Relaxed structures from a DFT study of B on Si's site next to a vacancy of C in SiC (P63mc)

They can include metastable forms and reference structures, such as a clean host or a free molecule. Learned potentials proposed many of the starting structures, and made any amorphous part.

A periodic cell (BC199Si199, net moment 1 μB), relaxed in DD-r2SCAN (15.1% exact exchange):
399
Lattice="15.3472 0 0 -7.6736 13.291 0 0 0 20.0951" pbc="T T T"
Si 0 0 -0.001
Si 6.138 0 -0.001
Si 9.207 -0.001 0.001
Si 12.278 -0.001 0.001
Si -1.534 2.657 0
Si 1.535 2.658 -0.001
Si 4.604 2.658 -0.001
Si 7.672 2.657 0
Si 10.743 2.657 0
Si -3.069 5.315 -0.001
Si 0 5.316 0
Si 3.069 5.317 0.001
Si 6.138 5.316 0
Si 9.208 5.315 -0.001
Si 1.534 7.976 0
Si 4.604 7.976 0
Si 0 10.634 -0.001
Si 3.069 10.634 0.001
Si 6.138 10.634 -0.001
C 0.001 -0.001 1.883
C 3.069 -0.001 1.882
C 6.138 -0.001 1.883
C -1.534 2.656 1.885
C 1.535 2.657 1.884
C 4.604 2.657 1.884
C 7.672 2.656 1.885
C 10.743 2.655 1.885
C 0.001 5.314 1.885
C 3.069 5.316 1.886
C 6.138 5.314 1.885
C 9.207 5.313 1.883
C 12.278 5.313 1.883
C -1.534 7.972 1.88
C 1.534 7.975 1.885
C 4.604 7.975 1.885
C 7.673 7.972 1.88
C 10.743 7.97 1.878
C -3.069 10.631 1.879
C 0 10.634 1.883
C 3.069 10.633 1.886
C 6.138 10.634 1.883
C 9.207 10.631 1.879
C 1.533 13.29 1.886
C 4.605 13.29 1.886
Si 0.002 1.77 2.515
Si 3.069 1.771 2.512
Si 6.136 1.77 2.515
Si 9.207 1.77 2.514
Si 12.278 1.77 2.514
Si -1.534 4.428 2.513
Si 1.535 4.428 2.515
Si 4.603 4.428 2.515
Si 7.672 4.428 2.513
Si 10.743 4.427 2.512
Si -3.069 7.085 2.508
Si 0.001 7.087 2.512
Si 3.069 7.089 2.514
Si 6.138 7.087 2.512
Si 9.207 7.085 2.508
Si -4.604 9.742 2.504
Si -1.533 9.743 2.507
Si 1.534 9.748 2.515
Si 4.605 9.748 2.515
Si 7.671 9.743 2.507
Si -6.139 12.403 2.509
Si -3.07 12.403 2.509
Si -0.003 12.405 2.517
Si 3.069 12.405 2.516
Si 6.142 12.405 2.517
C 0.004 1.769 4.407
C 3.069 1.769 4.401
C 6.135 1.769 4.407
C 9.206 1.77 4.404
C 12.279 1.77 4.404
C -1.533 4.426 4.403
C 1.536 4.426 4.407
C 4.602 4.426 4.407
C 7.671 4.426 4.403
C 10.743 4.426 4.402
C -3.068 7.082 4.398
C 0.002 7.085 4.402
C 3.069 7.089 4.405
C 6.137 7.085 4.402
C 9.207 7.082 4.398
C -4.604 9.737 4.39
C -1.531 9.74 4.394
C 1.533 9.749 4.407
C 4.605 9.749 4.407
C 7.67 9.74 4.393
C -6.138 12.399 4.399
C -3.071 12.399 4.399
C -0.007 12.406 4.411
C 3.069 12.406 4.407
C 6.145 12.406 4.411
Si 0.011 0 5.036
Si 6.127 0 5.036
Si 9.205 -0.001 5.028
Si 12.281 -0.001 5.028
Si -1.532 2.654 5.026
Si 1.538 2.652 5.032
Si 4.6 2.652 5.032
Si 7.67 2.654 5.026
Si 10.743 2.654 5.024
Si 0.002 5.312 5.025
Si 3.069 5.316 5.026
Si 6.137 5.312 5.025
Si 9.207 5.31 5.022
Si 12.279 5.31 5.022
Si -1.534 7.969 5.019
Si 1.534 7.975 5.025
Si 4.605 7.975 5.025
Si 7.673 7.969 5.019
Si 10.743 7.965 5.015
Si -3.07 10.622 5.005
Si -0.006 10.633 5.027
Si 3.069 10.634 5.028
Si 6.145 10.633 5.027
Si 9.208 10.622 5.005
Si -4.604 13.285 5.016
C 0.025 0.001 6.93
C 6.113 0.001 6.93
C 9.201 -0.001 6.913
C 12.285 -0.001 6.913
C 1.543 2.65 6.921
C 4.595 2.65 6.921
C -1.529 2.651 6.91
C 7.667 2.651 6.91
C 10.743 2.652 6.909
C 0.003 5.311 6.91
C 3.069 5.321 6.91
C 6.136 5.311 6.91
C 9.206 5.307 6.907
C 12.279 5.307 6.907
C -1.535 7.966 6.904
C 1.532 7.978 6.91
C 4.606 7.978 6.91
C 7.674 7.966 6.904
C 10.743 7.96 6.898
C -3.064 10.608 6.881
C -0.014 10.635 6.915
C 3.069 10.637 6.914
C 6.152 10.635 6.915
C 9.202 10.608 6.881
C -4.604 13.284 6.893
Si 7.657 0.879 7.543
Si 10.743 0.88 7.539
Si 13.829 0.879 7.543
Si 0.006 3.537 7.537
Si 6.132 3.537 7.537
Si 9.205 3.534 7.536
Si 12.281 3.534 7.536
Si 3.069 3.551 7.542
Si -1.534 6.195 7.535
Si 1.533 6.205 7.537
Si 4.605 6.205 7.537
Si 7.673 6.195 7.535
Si 10.743 6.189 7.533
Si -3.074 8.846 7.525
Si 9.212 8.846 7.525
Si -0.008 8.861 7.536
Si 3.069 8.863 7.537
Si 6.146 8.861 7.536
Si -4.605 11.501 7.468
Si -1.564 11.514 7.541
Si 1.525 11.519 7.538
Si 4.613 11.519 7.538
Si 7.702 11.514 7.541
Si 1.576 0.877 7.576
Si 4.562 0.877 7.576
C 7.63 0.872 9.432
C 10.743 0.875 9.429
C 13.855 0.872 9.432
C 0.008 3.535 9.428
C 6.13 3.535 9.428
C 9.202 3.528 9.427
C 12.284 3.528 9.427
C 3.069 3.568 9.432
C -1.537 6.196 9.426
C 1.531 6.212 9.427
C 4.607 6.212 9.427
C 7.675 6.196 9.426
C 10.743 6.175 9.424
C -3.09 8.838 9.414
C 9.229 8.838 9.414
C -0.015 8.865 9.426
C 3.069 8.866 9.427
C 6.153 8.865 9.426
C -1.648 11.514 9.431
C 1.508 11.517 9.428
C 4.631 11.517 9.428
C 7.786 11.514 9.431
C 1.67 0.853 9.49
C 4.468 0.853 9.49
Si -1.524 2.647 10.049
Si 7.662 2.647 10.049
Si 10.743 2.648 10.048
Si 0.003 5.316 10.049
Si 3.069 5.334 10.05
Si 6.135 5.316 10.049
Si 9.205 5.301 10.047
Si 12.28 5.301 10.047
Si 10.743 7.941 10.044
Si -1.543 7.974 10.047
Si 1.529 7.985 10.047
Si 4.61 7.985 10.047
Si 7.681 7.975 10.047
Si -0.053 10.634 10.049
Si 3.069 10.637 10.047
Si 6.191 10.634 10.049
Si 1.515 13.288 10.048
Si 4.624 13.288 10.048
Si 1.552 2.669 10.059
Si 4.587 2.669 10.059
Si -5.994 10.59 10.072
Si -3.214 10.59 10.072
Si -7.598 13.288 10.061
Si -1.611 13.288 10.061
B 3.069 0.423 10.206
C 3.069 0.039 11.798
C 0.006 0.006 11.935
C 6.132 0.006 11.935
C 9.203 0.002 11.931
C 12.282 0.002 11.931
C -1.532 2.659 11.932
C 1.534 2.676 11.938
C 4.604 2.676 11.938
C 7.67 2.659 11.932
C 10.743 2.656 11.932
C -0.002 5.323 11.932
C 3.069 5.329 11.934
C 6.14 5.323 11.932
C 9.208 5.313 11.931
C 12.278 5.313 11.931
C -1.542 7.98 11.93
C 1.531 7.983 11.93
C 4.607 7.983 11.93
C 7.68 7.98 11.93
C 10.743 7.971 11.931
C -6.123 10.637 11.947
C -3.086 10.637 11.947
C -0.013 10.639 11.929
C 3.069 10.639 11.929
C 6.152 10.639 11.929
Si -6.119 12.428 12.522
Si -3.09 12.428 12.522
Si 0.003 1.778 12.561
Si 3.069 1.789 12.552
Si 6.135 1.778 12.561
Si 9.206 1.773 12.56
Si 12.28 1.773 12.56
Si -1.534 4.432 12.56
Si 1.534 4.444 12.564
Si 4.604 4.444 12.564
Si 7.672 4.432 12.56
Si 10.743 4.428 12.56
Si -3.071 7.086 12.561
Si -0.004 7.096 12.559
Si 3.069 7.1 12.56
Si 6.142 7.096 12.559
Si 9.21 7.086 12.561
Si -4.604 9.743 12.579
Si -1.544 9.754 12.559
Si 1.529 9.755 12.555
Si 4.609 9.755 12.555
Si 7.682 9.754 12.559
Si -0.008 12.41 12.558
Si 3.069 12.41 12.557
Si 6.147 12.41 12.558
C 0.001 1.777 14.449
C 3.069 1.773 14.442
C 6.137 1.777 14.449
C 9.207 1.774 14.45
C 12.278 1.774 14.45
C -0.001 7.093 14.449
C 3.069 7.096 14.45
C 6.14 7.093 14.449
C -1.537 9.75 14.449
C 7.675 9.75 14.449
C 1.533 9.753 14.446
C 4.606 9.753 14.446
C -6.127 12.413 14.426
C -3.082 12.413 14.426
C -0.004 12.408 14.448
C 3.069 12.409 14.448
C 6.142 12.408 14.448
C -1.534 4.432 14.45
C 1.535 4.437 14.452
C 4.603 4.437 14.452
C 7.672 4.432 14.45
C 10.743 4.431 14.45
C -3.07 7.088 14.451
C 9.208 7.088 14.451
C -4.604 9.741 14.46
Si 0.007 0.003 15.061
Si 3.069 0.004 15.066
Si 6.131 0.003 15.061
Si 9.206 0.002 15.069
Si 12.279 0.002 15.069
Si -1.534 2.66 15.071
Si 1.535 2.663 15.068
Si 4.604 2.663 15.068
Si 7.673 2.66 15.071
Si 10.743 2.659 15.071
Si -3.069 5.317 15.071
Si -0.001 5.321 15.072
Si 3.069 5.324 15.073
Si 6.139 5.321 15.072
Si 9.208 5.317 15.071
Si -1.536 7.978 15.071
Si 1.533 7.98 15.07
Si 4.605 7.98 15.07
Si 7.675 7.978 15.071
Si 10.743 7.972 15.075
Si -6.136 10.639 15.063
Si -3.073 10.639 15.063
Si -0.003 10.637 15.069
Si 3.069 10.637 15.068
Si 6.141 10.637 15.069
C 0.003 0.001 16.948
C 6.135 0.001 16.948
C -6.139 10.638 16.95
C -3.07 10.638 16.95
C 3.069 0.003 16.951
C 9.207 0.001 16.954
C 12.278 0.001 16.954
C -1.534 2.659 16.955
C 1.536 2.661 16.953
C 4.603 2.661 16.953
C 7.672 2.659 16.955
C 10.743 2.658 16.955
C -3.07 5.316 16.955
C 0 5.319 16.955
C 3.069 5.32 16.956
C 6.139 5.319 16.955
C 9.208 5.316 16.955
C -4.604 7.974 16.957
C -1.535 7.976 16.955
C 1.534 7.978 16.954
C 4.604 7.978 16.954
C 7.674 7.976 16.954
C -0.001 10.635 16.954
C 3.069 10.635 16.953
C 6.139 10.635 16.954
Si 1.535 0.888 17.581
Si 4.603 0.888 17.581
Si 7.672 0.886 17.58
Si 10.743 0.886 17.583
Si 13.814 0.886 17.58
Si 0 3.546 17.583
Si 3.069 3.547 17.583
Si 6.138 3.546 17.583
Si 9.208 3.544 17.584
Si 12.278 3.544 17.584
Si -1.536 6.204 17.584
Si 1.534 6.206 17.584
Si 4.604 6.206 17.584
Si 7.674 6.204 17.584
Si 10.743 6.202 17.584
Si -3.07 8.864 17.58
Si -0.001 8.863 17.583
Si 3.069 8.863 17.583
Si 6.139 8.863 17.583
Si 9.208 8.864 17.58
Si -4.604 11.522 17.58
Si -1.536 11.521 17.58
Si 1.534 11.52 17.583
Si 4.604 11.52 17.583
Si 7.674 11.521 17.58
C 1.535 0.887 19.472
C 4.604 0.887 19.472
C 7.673 0.885 19.472
C 10.743 0.885 19.475
C 13.813 0.885 19.472
C 0 3.544 19.473
C 3.069 3.545 19.474
C 6.138 3.544 19.473
C 9.208 3.543 19.474
C 12.278 3.543 19.474
C -1.535 6.202 19.473
C 1.534 6.204 19.475
C 4.604 6.204 19.475
C 7.673 6.202 19.473
C 10.743 6.2 19.473
C -3.07 8.861 19.47
C 0 8.862 19.473
C 3.069 8.862 19.474
C 6.139 8.862 19.473
C 9.208 8.861 19.47
C -4.604 11.52 19.47
C -1.535 11.52 19.471
C 1.535 11.519 19.473
C 4.603 11.519 19.473
C 7.673 11.52 19.471
Si 3.069 0 20.092
Si -4.604 7.973 20.09
Si -1.535 7.974 20.092
Si 7.673 7.974 20.092
Si -6.139 10.633 20.091
Si -3.07 10.633 20.091

A periodic cell (BC199Si199, charge -1), relaxed in DD-r2SCAN (15.1% exact exchange):
399
Lattice="15.3472 0 0 -7.6736 13.291 0 0 0 20.0951" pbc="T T T"
Si 0.001 0 0.002
Si 3.069 0 -0.002
Si 9.208 -0.001 0
Si 12.279 -0.001 0.003
Si -1.533 2.657 0.001
Si 1.535 2.658 0.001
Si 4.604 2.658 0
Si 7.673 2.657 0
Si 10.743 2.657 0.001
Si -3.069 5.314 -0.002
Si 0 5.316 -0.001
Si 3.069 5.317 0.001
Si 6.138 5.316 0.002
Si 9.208 5.314 0.001
Si 1.534 7.976 -0.001
Si 4.604 7.976 0.003
Si 7.674 7.974 0
Si -6.138 10.633 -0.002
Si 3.07 10.634 0.002
Si 6.14 10.634 0.003
C 6.142 0 1.879
C -1.531 2.655 1.886
C 1.537 2.656 1.884
C 4.606 2.657 1.883
C 7.675 2.656 1.884
C 10.746 2.655 1.885
C -3.067 5.312 1.882
C 0.003 5.313 1.883
C 3.071 5.316 1.886
C 6.139 5.315 1.885
C 9.21 5.312 1.883
C -4.602 7.969 1.876
C -1.531 7.968 1.872
C 1.537 7.975 1.883
C 4.606 7.976 1.887
C 7.675 7.972 1.883
C -6.136 10.631 1.879
C -3.064 10.629 1.875
C 0.007 10.634 1.876
C 3.074 10.633 1.887
C 6.143 10.634 1.887
C -7.669 13.289 1.886
C -4.602 13.289 1.88
C 1.537 13.289 1.885
C 4.609 13.289 1.888
Si 0.005 1.768 2.519
Si 3.072 1.77 2.515
Si 6.139 1.77 2.515
Si 9.21 1.77 2.515
Si 12.281 1.77 2.516
Si -1.531 4.427 2.514
Si 1.538 4.426 2.516
Si 4.605 4.427 2.517
Si 7.675 4.428 2.514
Si 10.745 4.427 2.513
Si -3.066 7.085 2.507
Si 0.004 7.085 2.51
Si 3.072 7.089 2.515
Si 6.141 7.087 2.515
Si 9.21 7.085 2.51
Si -4.601 9.742 2.504
Si -1.524 9.74 2.497
Si 1.538 9.748 2.514
Si 4.61 9.748 2.519
Si 7.678 9.745 2.516
Si -6.134 12.401 2.516
Si -3.065 12.403 2.507
Si 0 12.404 2.515
Si 3.073 12.405 2.518
Si 6.147 12.404 2.522
C 0.009 1.766 4.41
C 3.075 1.767 4.4
C 6.139 1.77 4.404
C 9.21 1.77 4.404
C 12.283 1.769 4.406
C -1.529 4.424 4.403
C 1.54 4.423 4.407
C 4.606 4.426 4.407
C 7.674 4.426 4.403
C 10.746 4.426 4.402
C -3.064 7.081 4.395
C 0.009 7.081 4.398
C 3.074 7.089 4.404
C 6.142 7.086 4.403
C 9.21 7.081 4.397
C -4.595 9.735 4.384
C -1.512 9.732 4.37
C 1.543 9.749 4.405
C 7.683 9.742 4.401
C 4.615 9.75 4.411
C -6.13 12.397 4.403
C -3.061 12.399 4.388
C -0.001 12.406 4.407
C 3.075 12.406 4.408
C 6.152 12.406 4.415
Si 1.545 2.648 5.035
Si -1.527 2.652 5.029
Si 4.603 2.65 5.033
Si 7.673 2.654 5.027
Si 10.746 2.654 5.026
Si -3.065 5.311 5.023
Si 0.006 5.311 5.025
Si 3.073 5.316 5.027
Si 6.14 5.314 5.027
Si 9.21 5.312 5.024
Si -4.6 7.968 5.016
Si -1.527 7.97 5.013
Si 1.538 7.975 5.025
Si 4.61 7.976 5.028
Si 7.679 7.972 5.025
Si -6.117 10.625 5.032
Si -3.05 10.617 4.987
Si 0 10.63 5.024
Si 3.078 10.634 5.031
Si 6.159 10.633 5.037
Si -7.652 13.286 5.044
Si -4.594 13.277 5.029
Si -1.543 13.289 5.035
Si 1.535 13.289 5.029
Si 4.614 13.289 5.032
C -3.017 10.592 6.82
C 6.12 0.002 6.923
C 9.207 0 6.912
C 12.292 -0.001 6.916
C -1.524 2.649 6.912
C 1.549 2.646 6.922
C 4.6 2.652 6.921
C 7.671 2.652 6.91
C 10.746 2.652 6.909
C 0.006 5.309 6.909
C 3.071 5.322 6.91
C 6.138 5.313 6.911
C 9.209 5.308 6.908
C 12.282 5.306 6.906
C -1.528 7.961 6.894
C 1.536 7.978 6.908
C 4.611 7.979 6.912
C 7.68 7.967 6.906
C 10.745 7.961 6.893
C -6.106 10.614 6.902
C 0.002 10.635 6.909
C 3.081 10.638 6.915
C 6.171 10.637 6.925
C -7.637 13.287 6.937
C -4.587 13.277 6.891
Si 7.658 0.878 7.542
Si 10.748 0.879 7.54
Si 13.84 0.875 7.547
Si 0.011 3.535 7.537
Si 6.134 3.538 7.537
Si 9.207 3.536 7.537
Si 12.285 3.535 7.537
Si 3.073 3.55 7.542
Si -1.533 6.199 7.532
Si 1.535 6.207 7.536
Si 4.607 6.207 7.538
Si 7.675 6.198 7.538
Si 10.745 6.195 7.534
Si -3.067 8.857 7.509
Si -0.008 8.864 7.532
Si 3.072 8.865 7.538
Si 6.154 8.862 7.541
Si 9.22 8.857 7.539
Si -4.507 11.482 7.544
Si -1.558 11.508 7.537
Si 1.532 11.518 7.538
Si 4.628 11.517 7.543
Si 1.595 0.865 7.576
Si 4.564 0.873 7.575
Si 7.74 11.506 7.562
C 7.63 0.874 9.431
C 10.745 0.875 9.43
C 13.86 0.869 9.436
C 0.006 3.541 9.428
C 6.127 3.535 9.428
C 9.201 3.529 9.428
C 12.284 3.53 9.427
C 3.067 3.571 9.432
C -1.547 6.213 9.423
C 1.527 6.217 9.426
C 4.603 6.213 9.429
C 7.668 6.191 9.43
C 10.739 6.178 9.425
C 9.203 8.821 9.422
C -3.121 8.866 9.391
C -0.025 8.872 9.421
C 3.064 8.867 9.427
C 6.147 8.864 9.431
C -1.665 11.519 9.42
C 1.507 11.518 9.427
C 4.638 11.516 9.433
C 1.671 0.855 9.492
C 4.466 0.858 9.491
C 7.813 11.504 9.453
Si -1.524 2.646 10.049
Si 7.661 2.646 10.047
Si 10.742 2.649 10.046
Si -0.007 5.327 10.045
Si 3.064 5.337 10.049
Si 6.131 5.314 10.049
Si 9.203 5.304 10.046
Si 12.275 5.308 10.044
Si -1.572 8.007 10.036
Si 1.517 7.993 10.043
Si 4.605 7.988 10.048
Si 10.733 7.957 10.037
Si -0.08 10.647 10.038
Si 3.067 10.64 10.045
Si -3.413 10.656 9.979
Si 1.512 13.288 10.045
Si 4.627 13.287 10.049
Si 1.549 2.67 10.057
Si 4.584 2.667 10.058
Si 7.673 7.971 10.051
Si 6.206 10.634 10.055
Si -7.589 13.278 10.065
Si -1.617 13.276 10.052
B 3.067 0.427 10.206
Si -5.961 10.552 10.159
C 3.058 0.036 11.799
C 0 0.006 11.941
C 6.126 0.009 11.932
C 9.198 0.003 11.93
C 12.279 0.002 11.934
C -1.536 2.661 11.933
C 1.528 2.678 11.938
C 4.597 2.675 11.939
C 7.666 2.661 11.932
C 10.739 2.658 11.932
C -0.01 5.329 11.93
C 3.062 5.33 11.934
C 6.132 5.321 11.934
C 9.202 5.315 11.933
C 12.272 5.317 11.93
C -1.556 7.991 11.923
C 1.522 7.986 11.928
C 4.598 7.982 11.933
C 7.666 7.976 11.939
C 10.733 7.976 11.931
C -0.024 10.644 11.922
C 3.06 10.64 11.929
C 6.139 10.636 11.938
C -3.107 10.654 11.917
C 9.176 10.623 12.015
Si -1.574 9.775 12.534
Si 1.515 9.76 12.548
Si -6.132 12.419 12.533
Si -3.096 12.42 12.513
Si -0.002 1.778 12.561
Si 3.062 1.785 12.55
Si 6.13 1.776 12.557
Si 9.201 1.774 12.557
Si 12.276 1.774 12.559
Si -1.541 4.435 12.557
Si 1.526 4.446 12.561
Si 4.597 4.442 12.563
Si 7.667 4.432 12.559
Si 10.738 4.431 12.558
Si -3.081 7.095 12.554
Si -0.018 7.106 12.551
Si 3.059 7.102 12.558
Si 6.134 7.093 12.561
Si 9.203 7.091 12.56
Si 7.658 9.747 12.587
Si -4.611 9.755 12.573
Si 4.598 9.756 12.555
Si -0.018 12.411 12.552
Si 3.063 12.411 12.555
Si 6.142 12.407 12.561
C 3.063 1.773 14.443
C 6.133 1.778 14.448
C 9.203 1.775 14.449
C -1.539 4.433 14.449
C 10.738 4.431 14.45
C -3.076 7.089 14.448
C -0.009 7.096 14.444
C 3.062 7.096 14.449
C -1.546 9.754 14.439
C 1.525 9.755 14.443
C 4.597 9.752 14.449
C -6.133 12.415 14.438
C -3.088 12.416 14.426
C -0.009 12.41 14.445
C 3.065 12.41 14.448
C -0.004 1.777 14.451
C 12.275 1.775 14.451
C 1.529 4.439 14.451
C 4.597 4.437 14.453
C 7.667 4.433 14.451
C 6.131 7.09 14.453
C 9.201 7.089 14.454
C -4.609 9.741 14.464
C 7.657 9.741 14.474
C 6.137 12.407 14.453
Si 0.003 0.002 15.064
Si 3.065 0.003 15.067
Si 6.125 0.002 15.057
Si 9.201 0.002 15.066
Si 12.275 0.002 15.07
Si -1.538 2.661 15.07
Si 1.53 2.663 15.067
Si 4.599 2.662 15.066
Si 7.668 2.661 15.069
Si 10.739 2.66 15.069
Si -0.006 5.324 15.067
Si 3.063 5.324 15.071
Si 6.133 5.32 15.072
Si 9.203 5.318 15.07
Si 12.273 5.319 15.068
Si -1.544 7.984 15.062
Si 1.526 7.983 15.065
Si 4.598 7.98 15.07
Si 7.666 7.974 15.079
Si 10.738 7.975 15.073
Si -3.079 10.641 15.058
Si -0.012 10.637 15.061
Si 3.061 10.637 15.066
Si 6.131 10.634 15.078
Si 9.204 10.635 15.063
C 6.133 0.002 16.947
C -3.073 10.639 16.949
C -0.004 10.636 16.949
C -0.001 0.002 16.952
C 3.067 0.004 16.953
C 9.205 0.002 16.952
C 12.275 0.001 16.955
C -1.537 2.66 16.955
C 1.533 2.661 16.953
C 4.6 2.661 16.952
C 7.67 2.659 16.954
C 10.74 2.659 16.955
C -0.003 5.32 16.953
C 3.066 5.321 16.956
C 6.136 5.318 16.957
C 9.205 5.316 16.956
C 12.275 5.317 16.953
C -1.539 7.978 16.95
C 1.531 7.978 16.952
C 4.601 7.978 16.956
C 7.67 7.972 16.962
C 10.739 7.973 16.957
C 3.065 10.635 16.953
C 6.133 10.636 16.961
C 9.204 10.637 16.953
Si 1.533 0.888 17.582
Si 4.601 0.888 17.58
Si 7.669 0.886 17.579
Si 10.74 0.886 17.583
Si 13.811 0.886 17.582
Si -0.002 3.547 17.581
Si 3.067 3.547 17.583
Si 6.136 3.545 17.583
Si 9.206 3.544 17.583
Si 12.276 3.545 17.583
Si -1.538 6.205 17.58
Si 1.531 6.206 17.582
Si 4.602 6.205 17.585
Si 7.671 6.202 17.587
Si 10.74 6.202 17.583
Si -3.073 8.865 17.577
Si -0.004 8.864 17.578
Si 3.066 8.864 17.582
Si 6.136 8.863 17.586
Si 9.206 8.863 17.582
Si -4.607 11.521 17.579
Si -1.539 11.522 17.577
Si 1.531 11.52 17.58
Si 4.6 11.521 17.586
Si 7.671 11.521 17.583
C 1.534 0.887 19.472
C 4.604 0.887 19.471
C 7.673 0.886 19.47
C 10.743 0.885 19.475
C 13.813 0.885 19.474
C 0 3.544 19.472
C 3.069 3.545 19.474
C 6.138 3.544 19.473
C 9.208 3.542 19.474
C 12.278 3.542 19.474
C -1.535 6.2 19.469
C 1.534 6.204 19.473
C 4.604 6.204 19.476
C 7.673 6.201 19.476
C 10.743 6.199 19.473
C -3.07 8.861 19.468
C 0 8.862 19.469
C 3.069 8.862 19.474
C 6.138 8.861 19.477
C 9.208 8.861 19.472
C -4.605 11.519 19.47
C -1.534 11.52 19.468
C 1.536 11.52 19.47
C 4.603 11.519 19.476
C 7.673 11.52 19.474
Si 6.139 0 20.092
Si -4.604 7.973 20.09
Si -1.535 7.973 20.088
Si -3.069 10.633 20.089
Si 0.002 10.635 20.09
